Relaxed structures from a DFT study of the aqueous cleavage of the Ge-Si bond of GeH2(SiH3)-SiH3 (a cluster model of SiGe) by OH⁻ with N(CH3)4⁺; 3 further explicit waters, its parts already together

They can include metastable forms and fragments. Learned potentials proposed many of the starting structures.

The reactants' complex (4 C, 1 Ge, 27 H, 1 N, 4 O and 2 Si atoms, singlet), relaxed in B3LYP-D4 in a continuum of water:
39
pbc="F F F"
Si -1.883 3.633 0.684
Ge -0.397 2.396 2.09
Si 1.877 2.681 1.409
O -1.915 0.254 -2.47
C 0.828 -0.765 -0.479
N 0.992 -1.933 0.447
C -0.356 -2.506 0.767
C 1.836 -2.979 -0.216
C 1.656 -1.479 1.712
O -2.915 0.081 -0.061
O 0.229 1.733 -2.658
O -1.468 -2.233 -3.115
H -1.567 5.083 0.79
H -1.724 3.223 -0.733
H -3.299 3.432 1.089
H -0.767 0.898 2.073
H -0.553 2.887 3.548
H 2.791 1.801 2.183
H 2.29 4.094 1.617
H 2.022 2.359 -0.035
H -2.59 0.626 -3.056
H 0.366 -1.12 -1.405
H 0.182 -0.025 0.005
H 1.817 -0.339 -0.681
H -0.218 -3.374 1.423
H -0.838 -2.805 -0.171
H -0.95 -1.735 1.27
H 2.811 -2.538 -0.455
H 1.328 -3.305 -1.132
H 1.955 -3.821 0.476
H 1.76 -2.343 2.38
H 1.028 -0.709 2.175
H 2.64 -1.068 1.46
H -2.517 0.16 -0.994
H -2.159 0.148 0.54
H -0.613 1.168 -2.569
H 0.466 1.973 -1.751
H -0.516 -2.296 -3.276
H -1.63 -1.255 -2.88

The products' complex (4 C, 1 Ge, 27 H, 1 N, 4 O and 2 Si atoms, singlet), relaxed in B3LYP-D4 in a continuum of water:
39
pbc="F F F"
Si -1.312 0.676 2.404
Ge 0.922 0.063 1.763
Si -0.822 -3.297 4.055
O 0.884 -1.368 0.709
C -0.894 2.603 -3.478
N -0.223 2.063 -2.252
C 1.259 2.009 -2.473
C -0.519 2.957 -1.085
C -0.735 0.682 -1.97
O 1.917 -3.571 1.665
O -1.477 -2.121 -0.104
O 2.36 -1.312 -1.445
H -1.297 1.84 3.334
H -2.132 1.048 1.221
H -1.993 -0.45 3.097
H 1.776 -0.238 3.026
H 1.609 1.241 1.017
H -0.203 -4.587 4.451
H -1.322 -3.396 2.664
H -1.96 -3.005 4.963
H 0.18 -2.212 4.158
H -0.663 1.942 -4.321
H -1.976 2.63 -3.299
H -0.512 3.613 -3.668
H 1.459 1.345 -3.322
H 1.615 3.024 -2.687
H 1.731 1.62 -1.564
H -0.011 2.553 -0.202
H -1.603 2.977 -0.927
H -0.145 3.962 -1.315
H -0.529 0.05 -2.841
H -0.219 0.289 -1.089
H -1.814 0.741 -1.785
H 2.72 -3.71 1.143
H 1.525 -2.707 1.309
H -1.787 -2.744 0.568
H -0.563 -1.825 0.226
H 2.959 -2.066 -1.345
H 1.796 -1.32 -0.602

An intermediate (4 C, 1 Ge, 27 H, 1 N, 4 O and 2 Si atoms, singlet), relaxed in B3LYP-D4 in a continuum of water:
39
pbc="F F F"
Si 3.1 1.982 -0.549
Ge 2.316 -0.183 -1.207
Si -0.797 2.684 -0.754
O 0.617 -0.05 -1.887
C -1.787 0.647 2.819
N -0.694 -0.337 2.527
C 0.611 0.391 2.4
C -0.992 -1.044 1.239
C -0.607 -1.335 3.641
O -0.923 -2.274 -1.952
O -1.233 -2.386 -4.672
O 0.434 -0.081 -4.663
H 4.577 1.899 -0.374
H 2.807 2.98 -1.607
H 2.501 2.415 0.734
H 2.257 -1.201 -0.05
H 3.123 -0.781 -2.376
H -0.795 3.931 -1.635
H -2.297 2.659 -0.466
H -0.371 3.365 0.542
H -1.164 -2.423 -3.685
H -1.554 1.155 3.762
H -2.734 0.1 2.902
H -1.834 1.37 1.997
H 1.398 -0.341 2.19
H 0.811 0.913 3.343
H 0.528 1.106 1.574
H -0.179 -1.75 1.034
H -1.945 -1.575 1.344
H -1.052 -0.296 0.441
H 0.194 -2.046 3.408
H -0.385 -0.799 4.572
H -1.57 -1.854 3.719
H -1.742 -2.093 -1.468
H -0.383 -1.443 -1.867
H -0.793 -3.19 -4.986
H 0.151 0.78 -1.524
H -0.128 -0.877 -4.783
H 0.533 -0.017 -3.685
